Relaxed surfaces of Bi3GaO6 (Cmc21)

Miller indices refer to the conventional cell with roughly a = 9.5 Å, b = 11.8 Å, c = 5.5 Å. A slab's termination, or an adsorbate's site, needn't be the most stable one. Unless it was free, the lattice is the bulk crystal's, which may come from another functional.

A (110) slab (6 Bi, 2 Ga and 12 O atoms), relaxed in r2SCAN with the first 10 atoms held:
20
Lattice="5.4478 0 0 0 7.6062 0 0 0 20.9857" pbc="T T F"
O 4.051 0.58 9.136
Bi 0.092 2.92 9.074
O 1.327 1.198 9.632
Bi 0.018 6.675 9.747
O 1.684 4.326 9.856
O 4.408 3.28 11.13
Bi 2.742 0.931 11.239
O 4.051 6.408 11.354
O 1.327 7.026 11.85
Bi 2.816 4.686 11.911
O 1.953 3.123 7.573
Bi 2.549 0.794 7.688
O 1.815 6.41 7.867
Ga 2.588 4.749 8.262
O 4.371 5.008 8.602
O 1.647 2.599 12.384
Ga 5.312 2.857 12.724
O 4.539 1.196 13.119
Bi 5.273 6.812 13.298
O 4.677 4.483 13.412

A (110) slab (6 Bi, 2 Ga and 12 O atoms), relaxed in r2SCAN with the first 10 atoms held:
20
Lattice="5.4478 0 0 0 7.6062 0 0 0 20.9857" pbc="T T F"
O 1.953 3.123 6.323
Bi 2.549 0.794 6.438
O 1.815 6.41 6.617
Ga 2.588 4.749 7.012
O 4.371 5.008 7.352
Bi 0.092 2.92 7.824
O 4.051 0.58 7.886
O 1.327 1.198 8.382
Bi 0.018 6.675 8.497
O 1.684 4.326 8.606
O 4.345 3.05 9.849
Bi 2.785 0.924 10.359
O 4.222 6.456 10.387
Bi 2.836 4.5 10.641
O 1.663 2.609 11.323
O 1.551 6.875 11.25
Ga 5.295 2.78 11.511
O 4.484 1.172 11.925
O 4.681 4.373 12.178
Bi 5.214 6.665 12.274

A (110) slab with OH added as an adsorbate (6 Bi, 2 Ga, 1 H and 13 O atoms, net moment 1 μB), relaxed in r2SCAN with the first 10 atoms held:
22
Lattice="5.4478 0 0 0 7.6062 0 0 0 20.9857" pbc="T T F"
O 1.953 3.123 6.323
Bi 2.549 0.794 6.438
O 1.815 6.41 6.617
Ga 2.588 4.749 7.012
O 4.371 5.008 7.352
Bi 0.092 2.92 7.824
O 4.051 0.58 7.886
O 1.327 1.198 8.382
Bi 0.018 6.675 8.497
O 1.684 4.326 8.606
O 4.374 2.858 9.773
Bi 2.948 1.096 10.247
O 4.078 6.497 10.376
O 1.335 6.644 10.686
Bi 2.7 4.767 10.76
O 1.714 2.774 11.303
Ga 5.326 2.786 11.422
O 4.618 1.159 11.873
O 4.615 4.383 12.017
Bi 5.358 6.541 12.221
O 2.067 5.42 12.801
H 2.228 4.714 13.437

A (110) slab (6 Bi, 2 Ga and 12 O atoms), relaxed in HSE06+D4 with the first 10 atoms held:
20
Lattice="5.4478 0 0 0 7.6062 0 0 0 20.9857" pbc="T T F"
O 1.953 3.123 6.323
Bi 2.549 0.794 6.438
O 1.815 6.41 6.617
Ga 2.588 4.749 7.012
O 4.371 5.008 7.352
Bi 0.092 2.92 7.824
O 4.051 0.58 7.886
O 1.327 1.198 8.382
Bi 0.018 6.675 8.497
O 1.684 4.326 8.606
O 4.326 3.054 9.808
Bi 2.766 0.925 10.291
O 4.201 6.427 10.333
Bi 2.836 4.478 10.6
O 1.501 6.891 11.103
O 1.65 2.593 11.242
Ga 5.287 2.767 11.466
O 4.493 1.152 11.864
O 4.687 4.363 12.125
Bi 5.213 6.665 12.184
